Relaxed surfaces of PTa4C2S2Hg (P-6m2)

Miller indices refer to the conventional cell with roughly a = 3.3 Å, c = 17.0 Å. A slab's termination, or an adsorbate's site, needn't be the most stable one. Unless it was free, the lattice is the bulk crystal's, which may come from another functional.

A (0001) slab (2 C, 1 Hg, 1 P, 2 S and 4 Ta atoms), relaxed in r2SCAN with the first 6 atoms held:
10
Lattice="3.2908 0 0 -1.6454 2.8499 0 0 0 29.5507" pbc="T T F"
S 0 1.9 6.197
Ta 0 0 7.795
C 1.645 0.95 8.959
Ta 0 1.9 10.117
P 0 0 11.837
Ta 0 1.9 13.557
C 1.645 0.95 14.715
Ta 0 0 15.872
S 0 1.9 17.475
Hg 0 1.9 20.788

A (0001) slab with O added as an adsorbate (8 C, 4 Hg, 1 O, 4 P, 8 S and 16 Ta atoms), relaxed in r2SCAN with the first 24 atoms held:
41
Lattice="6.5817 0 0 -3.2908 5.6999 0 0 0 29.5507" pbc="T T F"
S 0 1.9 6.197
S 3.291 1.9 6.197
S -1.645 4.75 6.197
S 1.645 4.75 6.197
Ta 0 0 7.795
Ta 3.291 0 7.795
Ta -1.645 2.85 7.795
Ta 1.645 2.85 7.795
C 1.645 0.95 8.959
C 4.936 0.95 8.959
C 0 3.8 8.959
C 3.291 3.8 8.959
Ta 0 1.9 10.117
Ta 3.291 1.9 10.117
Ta -1.645 4.75 10.117
Ta 1.645 4.75 10.117
P 0 0 11.837
P 3.291 0 11.837
P -1.645 2.85 11.837
P 1.645 2.85 11.837
Ta 0 1.9 13.557
Ta 3.291 1.9 13.557
Ta -1.645 4.75 13.557
Ta 1.645 4.75 13.557
C 1.646 0.949 14.708
C 4.936 0.95 14.708
C 0 3.802 14.709
C 3.291 3.799 14.709
Ta 3.293 0.004 15.87
Ta 1.645 2.848 15.864
Ta 4.936 2.848 15.864
Ta -3.29 5.699 15.864
S -0.001 1.897 17.474
S 3.29 1.905 17.476
S -1.644 4.749 17.473
S 1.647 4.747 17.474
Hg 0.857 2.65 20.612
Hg 4.359 2.519 20.663
Hg 2.223 5.301 20.683
Hg -1.72 5.36 20.687
O 3.528 0.36 20.831

A (0001) slab with O added as an adsorbate (8 C, 4 Hg, 1 O, 4 P, 8 S and 16 Ta atoms), relaxed in r2SCAN with the first 20 atoms held:
41
Lattice="6.5817 0 0 -3.2908 5.6999 0 0 0 29.5507" pbc="T T F"
Hg 0 1.9 6.216
Hg 3.291 1.9 6.216
Hg -1.645 4.75 6.216
Hg 1.645 4.75 6.216
S 0 1.9 9.576
S 3.291 1.9 9.576
S -1.645 4.75 9.576
S 1.645 4.75 9.576
Ta 0 0 11.179
Ta 3.291 0 11.179
Ta -1.645 2.85 11.179
Ta 1.645 2.85 11.179
C 1.645 0.95 12.337
C 4.936 0.95 12.337
C 0 3.8 12.337
C 3.291 3.8 12.337
Ta 0 1.9 13.494
Ta 3.291 1.9 13.494
Ta -1.645 4.75 13.494
Ta 1.645 4.75 13.494
P 1.645 2.85 15.213
P -1.645 2.853 15.223
P -3.288 5.699 15.223
P -0.003 5.698 15.223
Ta 0.018 1.91 16.938
Ta 3.272 1.911 16.938
Ta 1.645 4.729 16.938
Ta -1.645 4.75 16.961
C 4.936 0.95 18.09
C 1.645 0.96 18.101
C 0.008 3.795 18.101
C 3.282 3.795 18.101
Ta 3.299 0.005 19.26
Ta 6.573 0.005 19.26
Ta 1.645 2.85 19.266
Ta 4.936 2.84 19.26
S -1.646 4.75 20.843
S -0.001 1.9 20.872
S 3.291 1.9 20.872
S 1.645 4.75 20.872
O -1.647 4.749 22.323

A (0001) slab (8 C, 4 Hg, 4 P, 8 S and 16 Ta atoms), relaxed in r2SCAN with the first 24 atoms held:
40
Lattice="6.5817 0 0 -3.2908 5.6999 0 0 0 29.5507" pbc="T T F"
S 0 1.9 6.197
S 3.291 1.9 6.197
S -1.645 4.75 6.197
S 1.645 4.75 6.197
Ta 0 0 7.795
Ta 3.291 0 7.795
Ta -1.645 2.85 7.795
Ta 1.645 2.85 7.795
C 1.645 0.95 8.959
C 4.936 0.95 8.959
C 0 3.8 8.959
C 3.291 3.8 8.959
Ta 0 1.9 10.117
Ta 3.291 1.9 10.117
Ta -1.645 4.75 10.117
Ta 1.645 4.75 10.117
P 0 0 11.837
P 3.291 0 11.837
P -1.645 2.85 11.837
P 1.645 2.85 11.837
Ta 0 1.9 13.557
Ta 3.291 1.9 13.557
Ta -1.645 4.75 13.557
Ta 1.645 4.75 13.557
C 4.937 0.95 14.71
C 1.646 0.95 14.71
C 0.001 3.8 14.709
C 3.292 3.8 14.709
Ta 0.002 0 15.868
Ta 3.293 0 15.868
Ta -1.644 2.85 15.867
Ta 1.647 2.85 15.867
S 0.001 1.9 17.476
S 3.292 1.9 17.476
S -1.643 4.75 17.476
S 1.647 4.75 17.476
Hg 1.684 0.943 20.541
Hg 4.921 1.001 20.54
Hg 0.184 3.782 20.555
Hg 3.447 3.873 20.562
